Relaxed structures from a DFT study of an O vacancy holding one H in amorphous In-Ga-Zn oxide (In:Ga:Zn = 5:1:6)

They can include metastable forms and reference structures, such as a clean host or a free molecule. Learned potentials proposed many of the starting structures, and made any amorphous part.

A periodic cell (Ga6HIn30O89Zn36, charge +1), relaxed in r2SCAN:
162
Lattice="12.7649 0 0 0 12.7649 0 0 0 12.7649" pbc="T T T"
Zn 3.175 6.522 0.032
Zn 3.425 10.049 0.033
O 2.957 4.36 0.164
O 7.335 10.276 0.188
Zn 7.247 8.225 0.26
Ga 1.867 12.762 0.409
O 5.594 2.923 0.518
O 9.312 12.528 0.466
Zn 3.644 2.634 0.62
O 8.603 6.869 0.555
Zn 10.33 7.752 0.6
O 5.097 6.604 0.69
Zn 9.058 2.401 0.804
Zn 5.972 4.858 0.814
O 0.002 4.787 0.971
O 11.046 2.021 1.123
O 9.576 4.316 1.085
O 5.485 12.611 1.441
Ga 11.317 3.842 1.54
O 10.079 9.517 1.619
O 2.176 6.562 1.747
Zn 6.351 1.734 1.793
Zn 1.894 4.435 1.83
O 4.205 9.476 1.779
In 0.173 7.008 1.926
O 0.619 9.232 1.873
In 6.098 10.662 1.942
O 11.94 12.252 1.881
Ga 5.099 7.754 2.107
O 2.353 12.157 2.067
H 6.954 5.149 2.234
O 6.755 8.603 2.179
O 8.161 1.592 2.303
O 10.825 6.61 2.337
O 2.562 2.369 2.363
In 8.711 5.812 2.447
Zn 8.83 12.482 2.41
In 11.868 10.422 2.8
In 3.85 0.537 2.986
Zn 8.607 9.177 2.965
In 11.705 1.171 3.066
In 2.579 10.268 3.066
O 11.746 3.327 3.288
O 7.774 11.026 3.259
O 5.4 1.917 3.4
Zn 2.836 6.574 3.602
O 4.764 6.964 3.692
O 1.956 4.806 3.85
O 9.875 0.509 4.029
O 8.975 4.159 3.962
O 8.711 7.476 4.02
O 4.222 11.346 3.968
Zn 8.596 2.07 4.119
O 0.239 7.244 4.121
O 0.789 10.642 4.203
In 10.858 7.439 4.294
In 2.075 2.692 4.413
O 2.718 8.54 4.377
O 10.876 9.58 4.375
O 0.383 1.15 4.598
Ga 10.703 3.932 4.659
Zn 0.903 8.813 5.043
O 3.426 1.163 5.059
Zn 0.604 5.383 5.207
O 11.307 5.526 5.188
Zn 7.271 11.14 5.198
In 4.59 8.304 5.314
In 5.523 1.853 5.42
Zn 0.642 12.141 5.405
Zn 7.952 4.444 5.533
O 7.605 2.512 5.789
O 6.53 9.163 5.777
O 6.169 12.595 5.914
Zn 9.87 12.611 5.853
O 10.521 2.653 5.951
O 0.972 3.452 6.014
In 4.088 12.016 6.003
Zn 12.384 1.995 6.223
In 8.206 7.903 6.187
O 8.921 10.856 6.272
O 10.309 7.931 6.426
O 11.69 12.066 6.417
O 7.464 5.927 6.486
In 11.045 9.967 6.479
O 4.874 3.414 6.583
O 4.346 6.657 6.551
O 4.091 9.942 6.749
O 2.026 11.916 6.75
Zn 5.577 5.206 6.827
O 0.357 9.185 6.896
Zn 11.21 6.287 7.018
O 0.377 5.814 7.225
O 9.394 0.274 7.818
In 7.948 1.749 7.769
Zn 10.543 3.359 7.845
In 2.215 9.962 7.773
O 4.17 0.501 7.92
O 10.005 5.21 7.943
In 5.9 9.527 7.858
In 1.056 3.909 8.088
Zn 0.398 7.539 8.084
O 12.19 2.448 8.179
O 7.986 8.916 8.229
Ga 2.313 0.149 8.375
Zn 11.456 12.48 8.382
In 4.244 2.724 8.463
Zn 8.085 5.013 8.452
In 3.719 6.587 8.516
In 8.614 11.085 8.472
O 2.947 4.625 8.614
O 10.714 10.558 8.569
O 6.156 4.977 8.72
O 2.18 8.026 8.672
O 2.11 1.957 8.782
O 8.914 3.147 8.938
O 6.314 1.892 8.969
O 5.045 8.14 9.034
O 6.468 11.161 8.996
Zn 5.564 0.079 9.229
O 11.651 7.403 9.312
O 2.749 11.289 9.288
O 0.41 12.606 9.272
Zn 10.348 6.063 9.687
Zn 8.245 8.226 10.037
O 8.418 6.274 10.066
In 11.242 9.303 10.128
In 0.269 1.759 10.219
O 0.72 3.82 10.391
O 4.356 3.025 10.529
In 6.25 6.098 10.477
O 0.514 9.455 10.534
Zn 1.257 11.309 10.502
Zn 9.885 2.84 10.629
O 4.18 6.19 10.641
Zn 1.733 7.951 10.592
O 8.543 11.389 10.641
O 11.031 1.32 10.785
In 2.829 4.439 10.815
Zn 4.642 8.395 10.89
Zn 6.658 10.646 11.078
O 6.181 0.505 11.25
In 6.317 2.728 11.169
O 10.597 4.75 11.157
O 6.583 8.199 11.205
O 1.589 6.201 11.293
O 9.643 8.732 11.319
Zn 8.223 0.296 11.553
In 12.552 5.365 11.693
O 8.363 2.212 11.756
O 6.982 4.708 11.848
O 4.832 10.905 11.789
O 3.077 8.395 11.941
O 11.444 10.884 11.961
Zn 8.869 5.311 12.088
O 0.595 0.858 12.21
O 1.774 11.049 12.389
Ga 4.913 12.634 12.408
In 9.401 10.504 12.543
In 11.379 0.259 12.631
O 3.397 0.865 12.571
O 12.156 7.523 12.694
In 0.207 9.586 12.654

A periodic cell (Ga6HIn30O89Zn36, charge +1), relaxed in HSE06:
162
Lattice="12.7649 0 0 0 12.7649 0 0 0 12.7649" pbc="T T T"
Zn 3.163 6.516 0.044
Zn 3.42 10.038 0.032
O 7.36 10.258 0.14
O 2.944 4.354 0.158
Zn 7.266 8.207 0.23
Ga 1.88 12.748 0.396
O 5.591 2.917 0.532
O 9.317 12.522 0.457
Zn 3.638 2.636 0.641
O 8.629 6.866 0.551
Zn 10.346 7.763 0.62
O 5.076 6.594 0.722
Zn 9.06 2.403 0.808
Zn 5.97 4.857 0.818
O 12.761 4.769 0.977
O 11.044 2.012 1.146
O 9.587 4.315 1.088
O 5.486 12.599 1.447
Ga 11.316 3.829 1.548
O 10.076 9.532 1.604
Zn 6.335 1.719 1.815
Zn 1.884 4.438 1.836
O 2.153 6.555 1.753
O 4.22 9.496 1.793
In 0.168 7.031 1.929
O 0.592 9.239 1.863
In 6.129 10.655 1.864
O 11.91 12.26 1.913
Ga 5.106 7.768 2.114
O 6.76 8.608 2.134
O 2.376 12.155 2.051
O 8.152 1.594 2.298
H 6.975 5.171 2.254
O 10.831 6.617 2.344
O 2.568 2.369 2.385
In 8.729 5.815 2.436
Zn 8.832 12.488 2.406
In 11.875 10.427 2.8
Zn 8.6 9.177 2.939
In 3.835 0.536 3.015
In 11.694 1.172 3.091
In 2.6 10.288 3.084
O 7.752 11.024 3.235
O 11.738 3.322 3.294
O 5.386 1.9 3.42
Zn 2.838 6.58 3.595
O 4.763 6.991 3.7
O 1.966 4.806 3.861
O 9.866 0.518 4.035
O 8.983 4.164 3.957
O 8.716 7.485 4.005
O 4.166 11.383 4.01
Zn 8.596 2.078 4.112
O 0.233 7.25 4.113
O 0.8 10.656 4.182
In 10.856 7.442 4.29
In 2.082 2.703 4.421
O 2.723 8.554 4.377
O 10.917 9.569 4.373
O 0.376 1.156 4.607
Ga 10.704 3.949 4.656
Zn 0.895 8.829 5.018
O 3.422 1.19 5.076
Zn 0.608 5.387 5.214
O 11.309 5.539 5.184
Zn 7.247 11.135 5.183
In 4.571 8.296 5.335
In 5.519 1.848 5.43
Zn 0.641 12.138 5.407
Zn 7.936 4.435 5.511
O 7.602 2.505 5.793
O 6.512 9.141 5.787
O 10.536 2.675 5.946
O 6.143 12.593 5.907
Zn 9.862 12.593 5.853
O 1.001 3.458 6.022
In 4.072 12.03 6.024
Zn 12.397 2.033 6.223
In 8.189 7.893 6.168
O 8.905 10.847 6.259
O 10.283 7.936 6.404
O 11.679 12.033 6.406
O 7.457 5.926 6.457
In 11.034 9.95 6.469
O 4.899 3.397 6.61
O 4.331 6.656 6.567
Zn 5.572 5.211 6.841
O 4.088 9.948 6.756
O 2.021 11.921 6.761
O 0.37 9.193 6.884
Zn 11.2 6.3 7.017
O 0.372 5.808 7.227
O 9.362 0.263 7.806
In 7.95 1.757 7.772
Zn 10.551 3.368 7.832
In 2.222 9.96 7.771
O 4.161 0.493 7.935
O 10.008 5.215 7.944
In 5.899 9.519 7.859
In 1.072 3.914 8.092
Zn 0.416 7.54 8.061
O 12.211 2.485 8.187
O 7.975 8.912 8.223
Ga 2.304 0.146 8.385
Zn 11.47 12.432 8.361
In 4.241 2.708 8.468
Zn 8.103 5.02 8.458
In 3.71 6.597 8.526
In 8.61 11.075 8.456
O 2.949 4.631 8.621
O 10.704 10.54 8.553
O 6.183 5 8.716
O 2.177 8.033 8.683
O 2.117 1.952 8.788
O 8.932 3.138 8.925
O 6.326 1.879 8.969
O 5.009 8.167 9.025
O 6.47 11.154 8.981
Zn 5.577 0.077 9.215
O 11.627 7.417 9.242
O 2.711 11.282 9.287
O 0.394 12.621 9.277
Zn 10.369 6.054 9.69
Zn 8.234 8.204 10.028
O 8.438 6.256 10.087
In 11.238 9.281 10.096
In 0.261 1.762 10.224
O 0.748 3.8 10.411
O 4.38 3.045 10.515
In 6.255 6.059 10.484
O 0.484 9.444 10.549
Zn 1.225 11.303 10.505
Zn 9.883 2.845 10.63
O 4.19 6.183 10.627
Zn 1.728 7.953 10.605
O 8.55 11.409 10.615
O 11.045 1.348 10.827
In 2.842 4.439 10.814
Zn 4.65 8.357 10.894
Zn 6.661 10.711 11.063
In 6.312 2.713 11.194
O 10.631 4.757 11.16
O 6.58 8.123 11.194
O 6.185 0.496 11.261
O 1.583 6.19 11.283
O 9.647 8.756 11.287
Zn 8.246 0.307 11.55
In 12.583 5.319 11.713
O 8.358 2.222 11.758
O 4.847 10.909 11.827
O 6.982 4.693 11.856
O 3.084 8.382 11.944
O 11.449 10.906 11.97
Zn 8.878 5.317 12.079
O 0.598 0.837 12.21
O 1.765 11.033 12.39
Ga 4.911 12.643 12.421
In 9.417 10.513 12.515
O 3.399 0.869 12.569
In 11.388 0.266 12.652
O 12.164 7.526 12.703
In 0.178 9.594 12.656

A periodic cell (Ga6In30O90Zn36), relaxed in r2SCAN:
162
Lattice="12.7649 0 0 0 12.7649 0 0 0 12.7649" pbc="T T T"
Zn 3.215 6.672 0.13
O 2.982 4.4 0.259
Zn 7.18 8.355 0.318
O 7.31 10.416 0.417
Ga 1.874 12.736 0.36
O 8.536 6.93 0.524
Zn 10.277 7.82 0.494
O 9.31 12.578 0.523
O 5.624 2.942 0.618
Zn 5.894 4.877 0.605
O 5.126 6.659 0.675
Zn 3.669 2.697 0.774
Zn 9.032 2.429 0.86
O 12.763 4.848 0.92
O 9.604 4.366 0.995
O 11.035 2.057 1.159
Ga 11.337 3.866 1.522
O 10.082 9.532 1.617
O 5.451 0.036 1.742
O 2.137 6.68 1.736
O 4.075 9.793 1.664
Zn 1.868 4.623 1.841
O 0.565 9.28 1.84
In 0.13 7.09 1.854
O 11.788 12.311 1.99
Zn 6.252 2.003 2.149
In 5.943 10.636 2.12
O 2.113 12.205 2.096
O 8.108 1.616 2.31
O 10.855 6.701 2.281
O 6.73 8.575 2.281
O 6.794 5.448 2.439
In 8.87 5.845 2.37
Ga 5.742 7.031 2.378
Zn 8.723 12.533 2.464
O 3.146 2.437 2.679
In 11.829 10.463 2.827
Zn 8.601 9.205 2.934
In 3.69 0.414 3.011
In 2.504 10.24 2.969
In 11.58 1.233 3.19
O 11.676 3.402 3.295
O 7.728 11.011 3.312
Zn 2.814 6.731 3.572
O 2.083 4.885 3.821
O 6.306 2.807 3.942
O 8.908 4.209 3.913
O 4.759 6.835 3.861
O 8.754 7.481 3.963
O 4.168 11.274 3.995
O 9.705 0.611 4.148
O 0.275 7.244 4.073
Zn 8.402 2.218 4.218
Zn 6.931 4.654 4.24
O 0.774 10.602 4.203
In 10.891 7.441 4.286
O 2.729 8.581 4.372
O 10.868 9.556 4.39
O 0.295 1.066 4.636
In 2.832 3.057 4.721
Ga 10.564 3.98 4.66
O 3.804 1.123 5.004
Zn 0.892 8.804 5.042
Zn 0.616 5.324 5.139
O 11.36 5.524 5.132
Zn 7.356 11.066 5.249
In 4.566 8.327 5.34
Zn 0.583 12.104 5.409
In 5.755 1.812 5.683
O 6.543 9.044 5.818
O 10.635 2.68 5.928
O 7.134 5.728 5.892
O 6.234 12.511 5.925
Zn 9.892 12.631 5.913
O 1.229 3.479 6
In 4.166 11.963 6.025
Zn 12.534 2.131 6.131
In 8.139 7.644 6.054
O 7.679 2.552 6.311
O 4.448 3.393 6.332
O 8.939 10.867 6.344
O 10.232 7.846 6.41
O 11.664 11.92 6.448
Zn 5.287 5.191 6.51
O 4.066 6.657 6.501
In 10.949 9.888 6.502
O 2.067 11.925 6.701
O 0.345 9.123 6.91
O 4.138 9.89 6.855
Zn 11.18 6.197 6.991
O 0.348 5.779 7.201
Zn 7.897 4.432 7.32
O 9.708 5.178 7.624
In 2.18 9.971 7.739
Zn 10.522 3.323 7.783
O 4.197 0.517 7.908
In 5.976 9.401 7.932
O 9.515 0.152 7.974
In 8.06 1.574 8.128
O 12.251 2.558 8.138
In 1.096 3.935 8.098
Zn 0.395 7.484 8.088
O 6.123 4.583 8.246
Ga 2.325 0.161 8.344
O 8.046 8.875 8.272
Zn 11.461 12.341 8.403
In 4.281 2.771 8.477
In 3.666 6.583 8.512
O 10.723 10.407 8.626
In 8.626 10.991 8.563
O 2.969 4.622 8.661
O 2.185 8.042 8.693
O 2.142 1.953 8.805
O 9.043 3.121 9.01
O 5.392 7.724 8.955
O 6.45 11.129 8.971
O 6.279 1.791 9.085
O 0.397 12.631 9.235
O 11.595 7.144 9.284
O 2.711 11.29 9.257
Zn 5.5 12.754 9.301
Zn 10.056 5.84 9.432
In 6.363 5.716 9.942
O 8.338 6.345 10.142
Zn 8.181 8.256 10.126
In 11.216 9.044 10.094
In 0.26 1.787 10.2
O 0.753 3.851 10.42
Zn 1.187 11.311 10.449
O 0.453 9.428 10.509
O 4.383 3.059 10.553
O 4.364 6.04 10.576
Zn 1.765 8.005 10.623
Zn 9.938 2.901 10.727
O 8.475 11.4 10.715
O 11.068 1.373 10.845
In 2.843 4.448 10.899
Zn 4.875 7.977 10.941
O 10.572 4.827 11.071
O 6.62 8.632 11.25
Zn 6.61 10.661 11.22
In 6.325 2.666 11.263
O 1.644 6.237 11.324
O 6.237 0.557 11.445
O 9.646 8.766 11.389
In 12.517 5.466 11.591
Zn 8.233 0.32 11.665
O 6.939 4.676 11.692
O 8.405 2.245 11.791
O 3.237 8.382 11.802
O 4.819 11.161 11.799
Zn 8.797 5.406 12.005
O 11.423 10.988 12.013
O 0.615 0.878 12.201
O 1.77 11.042 12.309
O 12.132 7.578 12.607
In 0.136 9.678 12.635
Zn 3.501 10.073 12.621
In 9.379 10.573 12.587
Ga 4.986 12.76 12.65
In 11.386 0.315 12.697
O 3.415 0.929 12.746

A periodic cell (Ga6In30O90Zn36), relaxed in HSE06:
162
Lattice="12.7649 0 0 0 12.7649 0 0 0 12.7649" pbc="T T T"
Zn 3.203 6.659 0.135
O 2.962 4.387 0.25
Zn 7.211 8.348 0.306
Ga 1.881 12.718 0.349
O 7.362 10.409 0.412
O 8.566 6.928 0.513
Zn 10.302 7.826 0.482
O 9.321 12.581 0.515
O 5.616 2.939 0.619
Zn 5.901 4.872 0.603
O 5.106 6.636 0.693
Zn 3.662 2.691 0.78
Zn 9.041 2.421 0.854
O 12.764 4.815 0.938
O 9.617 4.359 0.998
O 11.037 2.051 1.192
Ga 11.335 3.854 1.548
O 10.096 9.539 1.597
O 2.121 6.666 1.741
O 4.081 9.825 1.695
O 5.43 0.036 1.754
O 0.548 9.283 1.826
Zn 1.866 4.618 1.854
In 0.134 7.11 1.861
In 5.967 10.638 2.048
O 11.744 12.316 2.031
Zn 6.245 1.985 2.145
O 2.12 12.207 2.086
O 6.724 8.576 2.246
O 8.102 1.612 2.294
In 8.886 5.845 2.348
O 10.871 6.689 2.282
O 6.814 5.465 2.427
Ga 5.744 7.034 2.374
Zn 8.734 12.537 2.454
O 3.148 2.439 2.692
In 11.842 10.463 2.821
Zn 8.594 9.218 2.876
In 3.669 0.42 3.028
In 2.521 10.264 2.998
In 11.566 1.233 3.221
O 11.674 3.398 3.316
O 7.707 11.014 3.292
Zn 2.822 6.739 3.567
O 2.1 4.887 3.841
O 6.315 2.796 3.943
O 8.925 4.215 3.902
O 4.766 6.865 3.859
O 8.762 7.487 3.903
O 4.1 11.318 4.038
O 0.271 7.247 4.065
O 9.69 0.625 4.156
Zn 8.403 2.225 4.194
Zn 6.944 4.641 4.207
O 0.779 10.609 4.185
In 10.894 7.438 4.269
O 2.734 8.587 4.381
O 10.91 9.541 4.385
O 0.272 1.05 4.65
In 2.849 3.069 4.732
Ga 10.569 3.999 4.673
O 3.81 1.154 5.009
Zn 0.88 8.817 5.024
O 11.353 5.546 5.145
Zn 0.62 5.329 5.155
Zn 7.345 11.1 5.229
In 4.549 8.315 5.366
Zn 0.572 12.088 5.419
In 5.762 1.82 5.683
O 6.532 9.002 5.837
O 10.651 2.694 5.927
O 7.133 5.719 5.854
In 8.109 7.616 5.942
O 6.207 12.524 5.918
Zn 9.88 12.638 5.923
O 1.258 3.473 6.009
In 4.146 11.986 6.04
Zn 12.549 2.153 6.129
O 7.675 2.552 6.32
O 8.917 10.882 6.33
O 4.466 3.381 6.365
O 10.164 7.857 6.363
O 11.642 11.898 6.44
Zn 5.301 5.184 6.54
O 4.078 6.649 6.523
In 10.898 9.887 6.483
O 2.06 11.923 6.714
O 0.368 9.131 6.9
O 4.149 9.895 6.862
Zn 11.156 6.244 7.008
O 0.351 5.764 7.195
Zn 7.916 4.445 7.296
O 9.72 5.163 7.627
In 2.196 9.962 7.732
Zn 10.541 3.324 7.782
O 4.173 0.506 7.92
In 5.994 9.395 7.94
O 9.483 0.153 7.983
Zn 0.434 7.479 8.041
In 8.059 1.599 8.136
O 12.274 2.575 8.149
In 1.104 3.938 8.1
O 6.178 4.623 8.249
O 8.046 8.933 8.33
Ga 2.302 0.145 8.358
Zn 11.458 12.315 8.387
In 4.247 2.737 8.482
In 3.673 6.581 8.524
O 10.711 10.404 8.602
In 8.614 11.004 8.57
O 2.967 4.621 8.665
O 2.197 8.037 8.701
O 2.141 1.937 8.816
O 9.075 3.104 9.016
O 5.38 7.739 8.961
O 6.436 11.132 8.972
O 6.276 1.79 9.076
O 11.537 7.17 9.13
O 0.38 12.637 9.242
O 2.671 11.272 9.26
Zn 5.506 12.757 9.279
Zn 10.044 5.825 9.438
In 6.372 5.716 9.95
In 11.207 9.011 10.022
Zn 8.18 8.265 10.149
In 0.262 1.783 10.211
O 8.336 6.353 10.159
O 0.776 3.827 10.442
O 4.393 3.069 10.535
O 0.413 9.402 10.517
Zn 1.148 11.293 10.451
O 4.375 6.035 10.566
Zn 1.758 7.999 10.629
Zn 9.939 2.896 10.738
O 8.473 11.405 10.714
O 11.092 1.4 10.892
In 2.854 4.444 10.895
Zn 4.867 7.977 10.939
O 10.602 4.84 11.075
Zn 6.617 10.657 11.225
In 6.316 2.662 11.267
O 1.634 6.218 11.304
O 6.611 8.63 11.263
O 9.691 8.785 11.374
O 6.224 0.563 11.455
In 12.55 5.397 11.639
Zn 8.219 0.319 11.681
O 6.938 4.666 11.685
O 8.392 2.248 11.79
O 3.23 8.37 11.812
O 4.848 11.14 11.878
Zn 8.802 5.402 11.999
O 11.448 11.026 12.047
O 0.621 0.865 12.207
O 1.758 11.022 12.308
O 12.155 7.56 12.618
In 0.111 9.668 12.628
Zn 3.487 10.058 12.642
In 9.414 10.589 12.562
Ga 4.979 0.004 12.66
In 11.401 0.329 12.726
O 3.408 0.926 12.737

A periodic cell (Ga6In30O90Zn36), relaxed in r2SCAN:
162
Lattice="12.7649 0 0 0 12.7649 0 0 0 12.7649" pbc="T T T"
O 3.247 4.398 0.21
Zn 3.261 6.674 0.154
O 7.265 10.188 0.212
Zn 7.136 8.126 0.277
O 5.584 2.754 0.428
O 8.595 6.787 0.448
Ga 1.829 12.756 0.441
Zn 5.505 4.682 0.455
Zn 10.288 7.762 0.512
O 9.264 12.506 0.494
Zn 3.614 2.528 0.623
Zn 9.074 2.309 0.781
O 5.195 6.53 0.776
O 9.685 4.21 0.936
O 0.043 4.735 0.955
O 11.063 1.928 1.139
O 5.487 12.557 1.438
Ga 11.403 3.721 1.513
O 10.04 9.469 1.633
O 4.084 9.724 1.726
Zn 6.349 1.676 1.79
Zn 1.969 4.428 1.824
O 2.152 6.516 1.751
In 0.154 6.986 1.93
O 0.573 9.197 1.879
O 11.903 12.205 1.896
In 5.997 10.526 1.974
O 2.236 12.258 2.145
In 8.929 5.662 2.232
O 6.792 8.483 2.229
O 8.157 1.613 2.317
O 2.51 2.456 2.322
O 10.816 6.647 2.336
Ga 5.834 6.913 2.465
Zn 8.746 12.476 2.464
O 6.948 5.468 2.814
In 11.835 10.386 2.817
In 3.851 0.488 3.002
Zn 8.581 9.131 3.003
In 2.559 10.286 3.049
In 11.665 1.115 3.112
O 11.708 3.285 3.3
O 7.699 10.979 3.26
O 5.349 1.903 3.367
Zn 2.846 6.619 3.578
O 8.995 4.182 3.927
O 1.975 4.824 3.878
O 4.748 6.862 3.877
O 9.826 0.493 4.041
O 4.161 11.346 4.024
Zn 8.54 2.162 4.146
O 0.208 7.254 4.114
O 8.701 7.504 4.182
O 0.768 10.625 4.207
In 10.833 7.43 4.331
In 2.086 2.707 4.409
O 2.708 8.534 4.367
O 10.853 9.569 4.401
O 0.382 1.141 4.606
Zn 7.585 5.403 4.636
Ga 10.648 3.919 4.682
Zn 0.903 8.803 5.045
O 3.409 1.171 5.051
Zn 0.618 5.368 5.205
O 11.335 5.501 5.17
Zn 7.221 11.125 5.207
In 5.536 1.839 5.4
In 4.552 8.326 5.351
Zn 0.626 12.132 5.403
O 7.558 2.336 5.776
O 6.494 9.185 5.815
O 6.103 12.538 5.937
Zn 9.834 12.611 5.864
O 10.541 2.613 5.954
O 0.989 3.441 6.033
In 4.039 12.025 6.033
Zn 12.4 2.002 6.23
In 8.23 7.992 6.29
O 8.896 10.83 6.288
O 7.423 5.99 6.391
O 11.668 12.063 6.424
O 4.802 3.4 6.545
O 10.354 7.941 6.502
In 11.055 9.975 6.498
O 4.315 6.658 6.575
Zn 5.559 5.181 6.739
O 4.04 9.94 6.787
O 1.983 11.92 6.775
O 0.359 9.171 6.907
Zn 11.235 6.26 6.989
O 0.388 5.814 7.234
In 7.936 1.756 7.716
Zn 10.515 3.345 7.812
In 2.178 9.96 7.807
O 9.395 0.259 7.853
O 4.128 0.499 7.948
O 10.002 5.207 7.893
In 5.87 9.55 7.87
In 1.053 3.906 8.108
Zn 0.379 7.532 8.108
O 12.179 2.474 8.205
Zn 8.074 5.011 8.242
O 7.979 8.927 8.282
Ga 2.273 0.151 8.397
In 4.226 2.73 8.442
Zn 11.415 12.5 8.398
In 3.701 6.587 8.516
In 8.608 11.083 8.487
O 2.928 4.634 8.647
O 6.166 4.948 8.618
O 10.71 10.548 8.594
O 2.161 8.02 8.713
O 2.078 1.958 8.796
O 8.897 3.143 8.907
O 6.307 1.865 8.952
O 5.056 8.127 9.027
O 6.472 11.169 8.988
Zn 5.535 0.062 9.227
O 2.706 11.292 9.312
O 0.374 12.607 9.285
O 11.684 7.373 9.395
Zn 10.339 6.039 9.625
O 8.413 6.252 9.993
Zn 8.247 8.207 10.078
In 11.229 9.292 10.149
In 0.251 1.765 10.237
O 0.744 3.815 10.447
In 6.264 6.069 10.355
O 4.349 3.026 10.505
Zn 1.218 11.317 10.526
Zn 9.875 2.808 10.581
O 4.208 6.194 10.639
Zn 1.72 7.92 10.629
O 0.504 9.443 10.561
O 8.527 11.335 10.671
O 11.015 1.286 10.79
In 2.856 4.471 10.858
Zn 4.655 8.396 10.879
In 6.336 2.655 11.076
O 10.598 4.727 11.085
Zn 6.645 10.631 11.089
O 6.183 0.455 11.234
O 6.578 8.13 11.196
O 1.609 6.185 11.381
O 9.643 8.709 11.356
Zn 8.216 0.261 11.552
O 8.375 2.172 11.728
O 6.916 4.644 11.748
In 12.529 5.378 11.683
O 4.799 10.905 11.664
Zn 8.811 5.258 11.938
O 3.094 8.404 11.934
O 11.394 10.848 11.983
O 0.57 0.849 12.219
O 1.719 11.052 12.412
Ga 4.921 12.59 12.413
In 11.361 0.203 12.636
O 3.374 0.794 12.552
In 9.334 10.476 12.597
O 12.139 7.486 12.693
In 0.18 9.571 12.671
Zn 3.413 10.095 12.757

A periodic cell (Ga6HIn30O89Zn36, net moment 1 μB), relaxed in r2SCAN:
162
Lattice="12.7649 0 0 0 12.7649 0 0 0 12.7649" pbc="T T T"
O 3.359 4.394 0.282
Zn 7.02 8.23 0.311
O 5.58 2.189 0.43
Zn 5.309 4.977 0.393
O 7.267 10.248 0.409
Ga 1.776 12.754 0.388
Zn 10.227 7.766 0.528
O 9.2 12.591 0.509
O 8.465 6.881 0.552
Zn 3.637 2.539 0.693
O 5.342 6.91 0.815
Zn 3.558 7.739 0.804
Zn 8.96 2.398 0.879
O 0.045 4.818 0.937
O 9.536 4.356 1.048
O 10.966 2.055 1.129
Ga 11.307 3.875 1.509
O 10.078 9.509 1.623
O 3.919 9.604 1.561
Zn 2.054 4.707 1.726
O 2.207 6.733 1.725
O 5.387 12.527 1.719
H 6.239 4.548 1.776
In 0.137 7.044 1.867
O 0.545 9.252 1.856
O 11.849 12.276 1.89
Zn 6.277 2.796 2.126
In 5.867 10.531 2.1
O 2.105 12.185 2.103
O 10.819 6.629 2.308
O 7.945 1.753 2.401
In 8.773 5.851 2.44
O 6.755 8.609 2.445
Zn 8.5 12.603 2.415
O 3.149 2.392 2.61
Ga 6.064 6.908 2.557
In 11.804 10.461 2.827
In 3.756 0.37 2.937
Zn 8.61 9.251 2.983
In 2.454 10.224 2.965
In 11.613 1.193 3.107
O 11.653 3.373 3.268
O 7.693 11.042 3.289
Zn 2.893 6.664 3.602
O 2.115 4.87 3.755
O 8.904 4.217 3.918
O 4.855 6.749 3.863
O 9.763 0.508 4.04
O 5.958 3.22 3.983
O 4.138 11.191 3.964
O 0.272 7.204 4.067
O 8.756 7.509 4.052
Zn 8.578 2.092 4.234
O 0.753 10.563 4.22
In 10.888 7.428 4.295
O 2.756 8.511 4.344
O 10.85 9.554 4.386
O 0.27 1.048 4.604
Ga 10.59 3.985 4.642
In 2.867 3.063 4.653
Zn 7.199 4.414 4.85
O 3.765 1.093 4.941
Zn 0.919 8.753 5.042
Zn 0.644 5.318 5.129
O 11.375 5.509 5.165
Zn 7.321 11.057 5.216
In 4.597 8.295 5.319
Zn 0.581 12.099 5.396
In 5.696 1.809 5.521
O 6.534 9.069 5.809
O 6.194 12.52 5.847
Zn 9.879 12.551 5.839
O 10.598 2.667 5.896
O 7.678 2.438 5.979
O 1.243 3.49 5.953
In 4.142 11.94 6
Zn 12.53 2.14 6.085
O 7.288 5.778 6.203
In 8.19 7.746 6.167
O 8.922 10.814 6.314
O 4.466 3.352 6.4
O 10.306 7.859 6.436
O 11.655 11.928 6.435
O 4.099 6.607 6.471
In 10.999 9.887 6.508
Zn 5.341 5.153 6.633
O 2.047 11.908 6.692
O 4.105 9.869 6.817
O 0.354 9.101 6.899
Zn 11.255 6.233 7.009
O 0.41 5.807 7.227
In 2.172 9.956 7.732
Zn 10.532 3.333 7.765
O 9.9 5.213 7.815
O 9.446 0.183 7.886
O 4.174 0.43 7.92
In 7.993 1.633 7.89
Zn 8.014 4.796 7.944
In 5.948 9.42 7.898
O 12.246 2.549 8.098
In 1.099 3.917 8.086
Zn 0.383 7.504 8.173
O 8.029 8.811 8.246
Ga 2.314 0.126 8.344
O 6.133 4.677 8.398
Zn 11.404 12.413 8.376
In 4.216 2.712 8.472
In 3.589 6.588 8.461
In 8.601 11.002 8.524
O 10.694 10.461 8.615
O 2.953 4.623 8.667
O 2.168 8.072 8.746
O 2.12 1.929 8.756
O 6.248 1.858 8.911
O 8.951 3.13 8.912
O 5.277 7.785 8.916
O 6.473 11.143 8.879
O 0.351 12.632 9.229
Zn 5.528 0.009 9.31
O 11.585 7.267 9.343
O 2.652 11.258 9.276
Zn 10.157 5.972 9.596
In 6.229 5.851 10.082
O 8.287 6.238 10.123
Zn 8.165 8.2 10.117
In 0.238 1.765 10.211
In 11.159 9.17 10.151
Zn 1.107 11.29 10.433
O 4.343 3.094 10.535
O 0.751 3.785 10.462
O 4.257 6.162 10.604
O 0.419 9.418 10.554
Zn 9.884 2.89 10.652
Zn 1.733 7.987 10.704
O 8.46 11.343 10.709
O 10.994 1.335 10.768
Zn 4.725 8.143 10.819
In 2.839 4.547 10.922
O 10.517 4.786 11.14
O 6.261 0.515 11.184
In 6.305 2.655 11.161
O 1.512 6.196 11.164
O 6.555 8.555 11.181
Zn 6.597 10.624 11.242
O 9.592 8.7 11.405
Zn 8.23 0.329 11.554
In 12.477 5.412 11.611
O 8.378 2.279 11.772
O 6.719 4.68 11.781
O 3.191 8.573 11.817
O 4.898 11.282 11.849
O 11.326 10.937 11.97
Zn 8.666 5.306 12.082
O 0.517 0.917 12.234
O 1.632 11.081 12.317
Zn 3.44 10.365 12.506
O 3.329 0.824 12.647
In 9.298 10.529 12.621
Ga 5.11 0.215 12.665
In 11.297 0.298 12.651
O 12.096 7.544 12.666
In 0.065 9.658 12.665
